Relaxed structures from a DFT study of Zn on Al's site in AlN (P63mc)

They can include metastable forms and reference structures, such as a clean host or a free molecule. Learned potentials proposed many of the starting structures, and made any amorphous part.

A periodic cell (Al79N80Zn, charge -1), relaxed in HSE06:
160
Lattice="-12.4285 0 0 6.2142 -5.3817 9.9579 -1.5536 13.4542 0" pbc="T T T"
Al -12.42 1.798 -0.001
Al -1.557 4.489 -0.001
Al -12.429 7.179 0
Al -9.319 7.169 0.001
Zn -12.428 12.558 0.023
Al -6.214 12.559 0.003
N -7.765 -0.898 1.907
N -4.66 -0.896 1.905
N -1.556 -0.897 1.907
N -9.319 1.798 1.907
N -6.214 1.792 1.901
N -3.107 1.794 1.902
N -0.001 1.798 1.908
N -10.875 4.485 1.901
N -7.764 4.486 1.9
N -4.66 4.483 1.898
N -1.556 4.486 1.902
N -9.32 7.171 1.901
N -6.213 7.175 1.896
N -3.109 7.172 1.9
N 0 7.175 1.902
N -10.873 9.862 1.905
N -7.767 9.866 1.9
N -4.661 9.867 1.9
N -1.555 9.862 1.905
N -10.875 -0.897 2.057
Al -10.875 0.893 2.503
Al -7.772 0.894 2.488
Al -4.661 0.897 2.49
Al -1.549 0.894 2.489
Al -9.321 3.587 2.488
Al -6.214 3.585 2.487
Al -3.106 3.587 2.488
Al -0.001 3.587 2.49
Al -10.875 6.278 2.488
Al -7.765 6.279 2.489
Al -4.662 6.278 2.488
Al -1.554 6.28 2.488
Al -9.323 8.97 2.486
Al -6.214 8.97 2.486
Al -3.106 8.97 2.486
Al 0 8.975 2.489
Al -10.878 11.661 2.503
Al -7.769 11.662 2.489
Al -4.659 11.662 2.489
Al -1.55 11.661 2.503
N -9.305 -1.804 4.413
N -6.211 -1.793 4.39
N -3.11 -1.793 4.39
N -0.016 -1.804 4.413
N -7.767 0.898 4.393
N -4.661 0.897 4.392
N -1.554 0.898 4.394
N 1.553 0.916 4.414
N -9.321 3.592 4.389
N -6.214 3.586 4.384
N -3.106 3.588 4.388
N -0.002 3.593 4.393
N -7.766 6.279 4.385
N -4.662 6.277 4.385
N -1.554 6.279 4.387
N 1.553 6.279 4.388
N -9.32 8.967 4.385
N -6.214 8.969 4.384
N -3.109 8.967 4.384
N 0 8.969 4.393
Al -7.764 -0.898 4.985
Al -4.661 -0.899 4.981
Al -1.557 -0.898 4.985
Al 1.554 -0.898 4.953
Al -9.32 1.799 4.984
Al -6.215 1.794 4.98
Al -3.107 1.794 4.98
Al -0.001 1.799 4.985
Al -7.766 4.485 4.977
Al -4.662 4.484 4.977
Al -1.555 4.488 4.981
Al 1.555 4.487 4.981
Al -9.32 7.175 4.977
Al -6.214 7.176 4.986
Al -3.109 7.176 4.977
Al 0 7.176 4.98
Al -7.768 9.865 4.976
Al -4.66 9.866 4.976
Al -1.557 9.862 4.984
Al 1.557 9.862 4.985
N -6.22 -3.585 6.868
N -3.1 -3.585 6.868
N 0.001 -3.593 6.885
N 3.107 -3.592 6.885
N -7.765 -0.894 6.885
N -4.66 -0.899 6.882
N -1.556 -0.895 6.884
N 1.554 -0.898 6.871
N -6.213 1.792 6.88
N -3.107 1.793 6.88
N -0.003 1.798 6.885
N 3.11 1.795 6.884
N -7.766 4.477 6.867
N -4.661 4.477 6.867
N -1.555 4.486 6.881
N 1.555 4.486 6.881
N -9.325 7.178 6.867
N -6.214 7.176 6.877
N -3.102 7.178 6.867
N 0 7.174 6.878
Al -6.214 -1.799 7.474
Al -3.107 -1.798 7.474
Al 0.001 -1.795 7.461
Al 3.106 -1.794 7.461
Al -7.766 0.898 7.472
Al -4.661 0.895 7.471
Al -1.555 0.898 7.471
Al 1.554 0.895 7.461
Al -6.214 3.591 7.47
Al -3.111 3.589 7.474
Al 0 3.592 7.472
Al 3.112 3.591 7.474
Al -7.771 6.276 7.482
Al -4.657 6.276 7.482
Al -1.557 6.283 7.474
Al 1.557 6.283 7.473
Al -6.214 8.974 7.482
Al -3.111 8.966 7.471
Al 0 8.967 7.472
Al 3.112 8.966 7.471
N -4.661 -4.366 9.334
N -7.868 6.22 9.333
N -4.56 6.219 9.333
N -1.553 -4.484 9.371
N 1.554 -4.482 9.372
N 4.66 -4.483 9.372
N -6.226 -1.777 9.372
N -3.096 -1.777 9.373
N 0.002 -1.795 9.366
N 3.105 -1.793 9.367
N -4.661 0.896 9.371
N -1.548 0.897 9.37
N 1.551 0.892 9.365
N 4.658 0.9 9.372
N -6.214 3.584 9.369
N -3.098 3.569 9.371
N 0.001 3.589 9.37
N 3.097 3.571 9.372
N -1.538 6.282 9.372
N 1.538 6.283 9.371
Al -3.115 -3.584 9.957
Al -0.004 -3.59 9.956
Al 3.111 -3.589 9.956
Al -4.661 -0.901 9.956
Al -1.548 -0.895 9.957
Al 1.553 -0.9 9.954
Al 0.002 1.796 9.954
Al 3.102 1.79 9.956
Al -4.653 4.489 9.955
Al -1.556 4.488 9.955
Al 1.556 4.489 9.955
Al 4.654 4.489 9.955
Al -3.11 7.166 9.957
Al 3.11 7.167 9.957

A periodic cell (Al79N80Zn, net moment 1 μB), relaxed in HSE06:
160
Lattice="-12.4285 0 0 6.2142 -5.3817 9.9579 -1.5536 13.4542 0" pbc="T T T"
Al -12.429 1.794 0.002
Al -9.322 1.798 0.004
Al -6.214 1.795 0.002
Al -3.106 1.797 0.004
Al -10.877 4.485 0
Al -7.768 4.486 0.002
Al -4.66 4.485 0.001
Al -1.553 4.486 0
Al -12.429 7.177 0.001
Al -9.324 7.173 0.003
Al -6.212 7.173 0.003
Al -3.107 7.176 0.001
Al -7.768 9.85 0.006
Al -10.875 9.866 0.002
Al -4.66 9.866 0.002
Al -1.554 9.866 0.001
Al -12.431 12.556 0.003
Al -9.335 12.566 0.006
Al -6.2 12.566 0.007
Al -3.105 12.555 0.003
N -10.89 -0.897 1.901
N -1.538 -0.897 1.901
N -7.867 -0.838 1.891
N -4.561 -0.838 1.89
N -9.332 1.813 1.901
N -6.214 1.798 1.903
N -3.095 1.812 1.902
N -0.001 1.796 1.9
N -10.882 4.485 1.899
N -7.768 4.485 1.901
N -4.656 4.482 1.901
N -1.55 4.49 1.899
N -9.333 7.156 1.902
N -6.202 7.156 1.902
N -3.104 7.173 1.901
N -0.002 7.176 1.9
N -7.767 9.748 1.889
N -10.878 9.864 1.903
N -4.657 9.863 1.903
N -1.553 9.864 1.902
Zn -7.767 11.659 2.347
Al -10.875 0.898 2.486
Al -7.778 0.914 2.487
Al -4.649 0.913 2.487
Al -1.553 0.896 2.487
Al -9.327 3.597 2.489
Al -6.213 3.591 2.488
Al -3.1 3.595 2.491
Al -0.002 3.587 2.49
Al -10.883 6.273 2.491
Al -7.768 6.279 2.487
Al -4.654 6.272 2.491
Al -1.552 6.28 2.491
Al -9.329 8.952 2.487
Al -6.206 8.951 2.487
Al -3.106 8.967 2.49
Al -0.001 8.968 2.49
Al -10.891 11.662 2.487
Al -4.644 11.661 2.487
Al -1.554 11.658 2.49
N -9.333 -1.796 4.392
N -3.096 -1.797 4.392
N 0 -1.797 4.392
N -7.773 0.911 4.392
N -4.656 0.911 4.392
N -1.553 0.897 4.39
N 1.553 0.898 4.39
N -9.324 3.595 4.39
N -6.214 3.591 4.39
N -3.103 3.594 4.392
N -0.002 3.588 4.392
N -7.768 6.279 4.39
N -4.655 6.276 4.392
N -1.553 6.28 4.392
N 1.547 6.276 4.392
N -9.33 8.959 4.392
N -6.206 8.959 4.392
N -3.106 8.967 4.392
N -0.001 8.968 4.392
N -6.215 -1.793 4.578
Al -7.823 -0.864 4.982
Al -4.606 -0.864 4.982
Al -1.545 -0.896 4.98
Al 1.545 -0.896 4.98
Al -9.329 1.805 4.979
Al -6.214 1.8 4.98
Al -3.099 1.804 4.979
Al -0.001 1.795 4.978
Al -7.768 4.486 4.979
Al -4.659 4.484 4.98
Al -1.552 4.489 4.984
Al 1.55 4.485 4.981
Al -9.327 7.165 4.979
Al -6.209 7.165 4.979
Al -3.104 7.174 4.984
Al -0.003 7.175 4.984
Al -7.768 9.802 4.982
Al -4.657 9.863 4.98
Al -1.554 9.865 4.98
Al 1.55 9.864 4.98
N -6.214 -3.592 6.88
N -3.107 -3.588 6.879
N 0 -3.587 6.879
N 3.107 -3.588 6.879
N -7.771 -0.894 6.88
N -4.658 -0.895 6.879
N -1.552 -0.896 6.88
N 1.553 -0.896 6.88
N -6.214 1.796 6.879
N -3.105 1.794 6.878
N 0 1.793 6.878
N 3.106 1.796 6.879
N -7.768 4.484 6.879
N -4.661 4.483 6.879
N -1.553 4.487 6.885
N 1.554 4.484 6.879
N -9.322 7.174 6.878
N -6.214 7.174 6.879
N -3.105 7.174 6.885
N -0.002 7.175 6.885
Al -6.215 -1.794 7.465
Al -3.101 -1.797 7.471
Al 0 -1.794 7.471
Al 3.101 -1.797 7.471
Al -7.768 0.905 7.47
Al -4.661 0.905 7.47
Al -1.553 0.898 7.471
Al 1.553 0.898 7.469
Al -6.214 3.59 7.47
Al -3.107 3.588 7.47
Al 0.001 3.587 7.469
Al 3.107 3.59 7.47
Al -7.768 6.277 7.469
Al -4.66 6.276 7.469
Al -1.553 6.279 7.484
Al 1.553 6.277 7.469
Al -6.207 8.965 7.472
Al -3.105 8.97 7.469
Al -0.001 8.97 7.469
Al 3.101 8.965 7.472
N -4.661 -4.484 9.37
N -1.555 -4.477 9.365
N 1.554 -4.477 9.365
N 4.661 -4.485 9.369
N -6.215 -1.794 9.363
N -3.109 -1.79 9.367
N 0 -1.791 9.37
N 3.109 -1.791 9.367
N -4.663 0.896 9.367
N -1.554 0.898 9.371
N 1.556 0.896 9.368
N 4.661 0.898 9.368
N -6.215 3.588 9.369
N -3.113 3.584 9.365
N 0.006 3.583 9.365
N 3.108 3.587 9.37
N -7.768 6.278 9.367
N -4.666 6.276 9.365
N -1.554 6.279 9.392
N 1.559 6.276 9.365

A periodic cell (Al79N80Zn, charge +1, net moment 2 μB), relaxed in HSE06:
160
Lattice="-12.4285 0 0 6.2142 -5.3817 9.9579 -1.5536 13.4542 0" pbc="T T T"
Al -12.469 1.839 0.023
Al -6.187 1.795 0.008
Al -3.107 1.801 0.002
Al -10.905 4.527 0.006
Al -7.755 4.511 0.007
Al -4.662 4.486 0
Al -1.566 4.498 0.001
Al -12.439 7.188 0.001
Al -9.324 7.179 -0.001
Al -6.207 7.18 0.003
Al -3.111 7.177 0.003
Al -10.871 9.852 0
Al -7.758 9.851 0.002
Al -4.657 9.867 0.003
Al -1.557 9.859 0.003
Al -12.416 12.496 0.02
Al -9.301 12.508 0.006
Al -6.208 12.549 0
Al -3.104 12.556 0.003
N -10.872 -0.906 1.904
N -7.762 -0.913 1.901
N -4.657 -0.898 1.902
N -1.549 -0.894 1.903
N -6.207 1.793 1.9
N -3.104 1.796 1.898
N -0.004 1.801 1.904
N -10.885 4.497 1.902
N -7.765 4.491 1.901
N -4.662 4.482 1.899
N -1.555 4.486 1.9
N -9.323 7.174 1.9
N -6.211 7.176 1.904
N -3.108 7.175 1.902
N -0.005 7.18 1.901
N -10.875 9.864 1.901
N -7.763 9.858 1.904
N -4.658 9.867 1.906
N -1.554 9.866 1.902
N -9.32 1.794 2.043
Al -10.925 0.867 2.505
Al -7.715 0.86 2.497
Al -4.65 0.895 2.491
Al -1.562 0.897 2.496
Al -6.212 3.59 2.493
Al -3.108 3.59 2.491
Al -0.006 3.599 2.5
Al -9.327 3.653 2.498
Al -10.881 6.294 2.494
Al -7.766 6.289 2.49
Al -4.659 6.276 2.488
Al -1.555 6.281 2.491
Al -9.321 8.967 2.489
Al -6.208 8.968 2.493
Al -3.107 8.967 2.492
Al -0.001 8.97 2.493
Al -10.869 11.65 2.5
Al -7.757 11.648 2.49
Al -4.658 11.66 2.491
Al -1.56 11.651 2.495
N -9.322 -1.795 4.394
N -6.216 -1.792 4.388
N -3.106 -1.791 4.394
N 0 -1.794 4.393
N -7.77 0.896 4.388
N -4.661 0.9 4.387
N -1.552 0.899 4.391
N 1.553 0.896 4.391
N -9.324 3.588 4.389
N -6.216 3.588 4.389
N -3.107 3.587 4.389
N 0 3.589 4.393
N -7.769 6.278 4.389
N -4.66 6.274 4.387
N -1.551 6.277 4.389
N 1.553 6.28 4.392
N -9.322 8.969 4.39
N -6.211 8.97 4.4
N -3.106 8.968 4.396
N 0 8.97 4.392
Al -7.77 -0.903 4.982
Al -4.664 -0.893 4.973
Al -1.553 -0.894 4.979
Al 1.554 -0.905 4.987
Al -9.322 1.795 4.983
Al -6.21 1.799 4.98
Al -3.108 1.796 4.982
Al -0.006 1.8 4.986
Al -7.763 4.487 4.981
Al -4.659 4.482 4.978
Al -1.556 4.485 4.981
Al 1.546 4.49 4.985
Al -9.322 7.176 4.979
Al -6.212 7.168 4.967
Al -3.105 7.168 4.972
Al -0.001 7.175 4.981
Al -7.772 9.868 4.968
Al -4.655 9.87 4.973
Al -1.551 9.864 4.978
Al 1.553 9.863 4.98
N -6.217 -3.582 6.872
N -3.1 -3.584 6.893
N 0.003 -3.589 6.882
N 3.109 -3.588 6.881
N -7.772 -0.894 6.879
N -4.671 -0.89 6.871
N -1.553 -0.894 6.881
N 1.551 -0.898 6.883
N -6.22 1.795 6.876
N -3.108 1.792 6.88
N 0.002 1.793 6.88
N 3.105 1.794 6.877
N -7.77 4.484 6.878
N -4.661 4.479 6.878
N -1.551 4.479 6.879
N 1.556 4.485 6.88
N -9.318 7.177 6.88
N -6.21 7.167 6.872
N -3.105 7.162 6.872
N 0.002 7.173 6.881
Al -3.118 -1.773 7.447
Al -3.096 8.949 7.443
Al -6.216 8.966 7.395
Al -6.219 -1.786 7.463
Al -0.003 -1.795 7.47
Al 3.105 -1.794 7.468
Al -7.771 0.9 7.469
Al -4.666 0.905 7.467
Al -1.553 0.902 7.47
Al 1.553 0.897 7.472
Al -6.216 3.588 7.467
Al -3.105 3.586 7.468
Al 0.003 3.587 7.47
Al 3.106 3.588 7.47
Al -7.769 6.276 7.462
Al -4.656 6.269 7.462
Al -1.547 6.269 7.468
Al 1.556 6.278 7.469
Al 0.004 8.965 7.466
Al 3.107 8.969 7.46
N -4.78 -4.556 9.322
N -1.474 -4.565 9.352
N 1.566 -4.49 9.368
N 4.666 -4.484 9.365
N -6.222 -1.779 9.367
N -0.008 -1.798 9.372
N 3.104 -1.793 9.369
N -3.135 -1.681 9.352
N -4.675 0.923 9.366
N -1.549 0.91 9.37
N 1.553 0.895 9.371
N 4.655 0.903 9.368
N -6.218 3.595 9.367
N -3.103 3.587 9.369
N 0.009 3.585 9.37
N 3.107 3.589 9.37
N -7.767 6.277 9.366
N -4.653 6.267 9.367
N -1.536 6.256 9.369
N 1.562 6.279 9.371
Zn -3.008 -3.525 9.852

A periodic cell (Al79N80Zn, net moment 1 μB), relaxed in HSE06:
160
Lattice="-12.4285 0 0 6.2142 -5.3817 9.9579 -1.5536 13.4542 0" pbc="T T T"
Al -6.206 7.182 -0.001
Al -3.108 7.174 0
Al -1.56 9.859 -0.001
N -10.879 -0.91 1.9
N -7.763 -0.911 1.9
N -4.659 -0.898 1.9
N -1.554 -0.897 1.9
N -6.202 1.796 1.9
N -3.106 1.798 1.9
N -0.01 1.797 1.9
N -10.883 4.496 1.901
N -7.758 4.495 1.9
N -4.659 4.486 1.899
N -1.554 4.487 1.899
N -9.321 7.175 1.898
N -6.208 7.179 1.901
N -3.107 7.175 1.9
N -0.004 7.179 1.899
N -10.875 9.863 1.899
N -7.764 9.859 1.901
N -4.658 9.866 1.9
N -1.557 9.86 1.901
N -9.321 1.794 2.086
Al -10.929 0.864 2.49
Al -7.712 0.864 2.489
Al -4.651 0.896 2.488
Al -1.562 0.897 2.488
Al -6.21 3.59 2.488
Al -3.106 3.59 2.489
Al -0.003 3.591 2.488
Al -9.321 3.652 2.49
Al -10.88 6.29 2.488
Al -7.762 6.29 2.487
Al -4.658 6.278 2.489
Al -1.554 6.28 2.489
Al -9.321 8.968 2.487
Al -6.209 8.97 2.493
Al -3.109 8.967 2.493
Al -0.002 8.97 2.489
Al -7.76 11.65 2.486
Al -10.874 11.655 2.488
Al -4.659 11.658 2.49
Al -1.56 11.651 2.487
N -9.321 -1.795 4.388
N -6.213 -1.794 4.386
N -3.107 -1.795 4.392
N 0 -1.794 4.386
N -7.765 0.895 4.387
N -4.659 0.898 4.387
N -1.554 0.898 4.387
N 1.551 0.895 4.388
N -9.321 3.592 4.388
N -6.213 3.589 4.388
N -3.107 3.588 4.389
N 0 3.589 4.388
N -7.768 6.281 4.387
N -4.66 6.278 4.388
N -1.553 6.279 4.388
N 1.553 6.282 4.389
N -9.321 8.969 4.386
N -6.211 8.971 4.393
N -3.109 8.97 4.393
N 0 8.97 4.388
Al -7.767 -0.905 4.979
Al -4.661 -0.897 4.977
Al -1.553 -0.897 4.977
Al 1.554 -0.905 4.979
Al -9.321 1.794 4.973
Al -6.208 1.798 4.979
Al -3.107 1.794 4.98
Al -0.005 1.798 4.979
Al -7.761 4.489 4.979
Al -4.659 4.486 4.979
Al -1.555 4.486 4.979
Al 1.548 4.49 4.979
Al -9.321 7.177 4.979
Al -6.212 7.175 4.978
Al -3.107 7.174 4.978
Al -0.001 7.177 4.98
Al -7.768 9.866 4.977
Al -4.66 9.867 4.992
Al -1.553 9.866 4.978
Al 1.554 9.864 4.977
N -6.219 -3.585 6.873
N -3.106 -3.588 6.899
N 0.006 -3.585 6.873
N 3.108 -3.587 6.875
N -7.768 -0.896 6.876
N -4.665 -0.893 6.873
N -1.547 -0.893 6.873
N 1.555 -0.896 6.877
N -6.216 1.795 6.875
N -3.106 1.793 6.879
N 0.004 1.795 6.875
N 3.107 1.793 6.871
N -7.769 4.482 6.875
N -4.66 4.482 6.879
N -1.552 4.481 6.877
N 1.555 4.485 6.876
N -9.32 7.176 6.879
N -6.214 7.168 6.874
N -3.105 7.168 6.874
N 0.001 7.175 6.879
Al -6.213 -1.794 7.467
Al -3.107 -1.777 7.472
Al 0 -1.794 7.468
Al 3.108 -1.794 7.467
Al -7.768 0.898 7.466
Al -4.662 0.899 7.469
Al -1.551 0.899 7.47
Al 1.555 0.897 7.466
Al -6.215 3.589 7.467
Al -3.106 3.587 7.468
Al 0.002 3.588 7.467
Al 3.107 3.587 7.466
Al -7.769 6.276 7.47
Al -4.66 6.277 7.468
Al -1.552 6.275 7.47
Al 1.555 6.28 7.469
Al -6.227 8.961 7.472
Al -3.093 8.961 7.473
Al 0.003 8.97 7.47
Al 3.106 8.971 7.469
N -4.76 -4.543 9.355
N -1.454 -4.544 9.357
N 1.57 -4.485 9.368
N 4.645 -4.484 9.368
N -6.217 -1.79 9.369
N 0.004 -1.791 9.369
N 3.108 -1.791 9.367
N -3.107 -1.675 9.356
N -4.672 0.917 9.367
N -1.541 0.917 9.368
N 1.556 0.897 9.366
N 4.658 0.899 9.366
N -6.218 3.591 9.367
N -3.106 3.588 9.368
N 0.008 3.588 9.366
N 3.104 3.582 9.366
N -7.78 6.26 9.369
N -4.661 6.274 9.369
N -1.542 6.259 9.369
N 1.555 6.277 9.368
Zn -3.107 -3.587 9.813
Al -6.23 -3.589 9.953
Al 0.016 -3.59 9.953
Al 3.108 -3.585 9.956
Al -4.669 -0.878 9.954
Al -1.545 -0.879 9.954
Al 1.555 -0.896 9.955
Al 4.66 -0.894 9.955
Al -6.22 1.801 9.956
Al -3.107 1.794 9.953
Al -4.661 4.482 9.955
Al -1.547 4.475 9.956
Al 1.556 4.486 9.956
Al -6.225 7.16 9.953
Al -3.096 7.159 9.953
Al 0.002 7.175 9.953
Al 3.107 7.176 9.954

A periodic cell (Al79N80Zn, charge -1), relaxed in HSE06:
160
Lattice="-12.4285 0 0 6.2142 -5.3817 9.9579 -1.5536 13.4542 0" pbc="T T T"
Al -9.316 1.792 0.006
Al -6.214 1.79 0.001
Al -3.112 1.791 0.006
Al -7.767 4.486 0.002
Al -4.661 4.485 0.002
Al -12.428 7.18 0.001
Al -9.322 7.181 0.005
Al -6.213 7.18 0.003
Al -3.109 7.178 0.001
Al -10.87 9.869 0.001
Al -7.768 9.862 0.012
Al -4.665 9.869 0.001
Al -1.554 9.868 0.001
Al -12.425 12.553 0.006
Al -9.325 12.56 0.013
Al -6.211 12.56 0.013
Al -3.111 12.552 0.006
N -10.89 -0.901 1.904
N -1.538 -0.902 1.903
N -7.868 -0.837 1.865
N -4.56 -0.838 1.864
N -9.329 1.813 1.904
N -6.214 1.797 1.901
N -3.098 1.811 1.904
N 0 1.794 1.897
N -10.881 4.485 1.897
N -7.766 4.487 1.902
N -4.658 4.483 1.902
N -1.55 4.49 1.896
N -9.332 7.159 1.903
N -6.202 7.159 1.901
N -3.106 7.175 1.901
N -0.001 7.178 1.901
N -7.767 9.748 1.863
N -10.876 9.865 1.901
N -4.659 9.864 1.901
N -1.554 9.863 1.901
Al -10.873 0.895 2.484
Al -7.775 0.893 2.488
Al -4.653 0.892 2.487
Al -1.555 0.893 2.483
Al -9.325 3.595 2.487
Al -6.214 3.585 2.488
Al -3.102 3.592 2.487
Al -0.001 3.586 2.483
Al -10.879 6.276 2.487
Al -7.767 6.283 2.486
Al -4.658 6.275 2.49
Al -1.552 6.281 2.485
Al -9.313 8.966 2.487
Al -6.222 8.965 2.487
Al -3.111 8.972 2.489
Al 0.004 8.973 2.489
Al -10.872 11.67 2.487
Zn -7.767 11.66 2.512
Al -4.663 11.669 2.488
Al -1.553 11.658 2.492
N -9.324 -1.793 4.396
N -3.104 -1.793 4.396
N 0 -1.794 4.394
N -7.77 0.901 4.396
N -4.658 0.901 4.395
N -1.553 0.897 4.388
N 1.553 0.898 4.389
N -9.323 3.592 4.389
N -6.215 3.588 4.39
N -3.105 3.591 4.389
N -0.001 3.588 4.386
N -7.767 6.278 4.389
N -4.659 6.277 4.39
N -1.553 6.28 4.385
N 1.551 6.278 4.388
N -9.323 8.966 4.394
N -6.213 8.966 4.394
N -3.108 8.97 4.39
N 0 8.971 4.39
N -6.214 -1.794 4.546
Al -7.764 -0.898 4.992
Al -4.664 -0.899 4.992
Al -1.555 -0.898 4.978
Al 1.555 -0.898 4.978
Al -9.32 1.795 4.976
Al -6.214 1.789 4.977
Al -3.108 1.793 4.975
Al -0.001 1.792 4.974
Al -7.767 4.485 4.977
Al -4.66 4.483 4.976
Al -1.553 4.487 4.976
Al 1.552 4.485 4.975
Al -9.322 7.177 4.976
Al -6.214 7.177 4.977
Al -3.107 7.177 4.977
Al 0 7.178 4.977
Al -7.768 9.869 4.992
Al -4.666 9.869 4.977
Al -1.554 9.867 4.977
Al 1.559 9.87 4.977
N -6.214 -3.608 6.903
N -3.108 -3.588 6.88
N 0 -3.586 6.874
N 3.109 -3.588 6.88
N -7.783 -0.887 6.903
N -4.645 -0.887 6.902
N -1.55 -0.896 6.882
N 1.551 -0.896 6.881
N -6.214 1.795 6.882
N -3.103 1.796 6.877
N 0 1.793 6.875
N 3.104 1.798 6.88
N -7.768 4.484 6.878
N -4.661 4.483 6.873
N -1.552 4.486 6.873
N 1.553 4.484 6.872
N -9.322 7.171 6.877
N -6.213 7.172 6.878
N -3.106 7.175 6.874
N 0 7.176 6.874
Al -6.214 -1.795 7.442
Al -3.103 -1.794 7.474
Al 0 -1.794 7.469
Al 3.104 -1.794 7.473
Al -7.77 0.901 7.472
Al -4.657 0.901 7.472
Al -1.553 0.898 7.469
Al 1.553 0.898 7.467
Al -6.213 3.589 7.468
Al -3.106 3.59 7.465
Al 0 3.588 7.465
Al 3.105 3.591 7.468
Al -7.768 6.279 7.468
Al -4.659 6.277 7.466
Al -1.553 6.28 7.475
Al 1.552 6.277 7.465
Al -6.212 8.964 7.475
Al -3.107 8.97 7.466
Al 0 8.971 7.466
Al 3.105 8.964 7.474
N -4.656 -4.488 9.376
N -1.552 -4.477 9.357
N 1.552 -4.478 9.356
N 4.656 -4.488 9.375
N -6.215 -1.795 9.36
N -3.104 -1.793 9.374
N 0 -1.792 9.37
N 3.104 -1.794 9.373
N -4.661 0.902 9.372
N -1.553 0.9 9.37
N 1.554 0.897 9.368
N 4.66 0.903 9.373
N -6.215 3.59 9.368
N -3.113 3.586 9.355
N 0.006 3.585 9.355
N 3.107 3.589 9.368
N -7.768 6.279 9.367
N -4.665 6.275 9.356
N -1.553 6.279 9.365
N 1.558 6.274 9.356
Al 4.662 -0.898 9.949
Al -6.214 -3.589 9.952
Al -4.663 -0.897 9.95
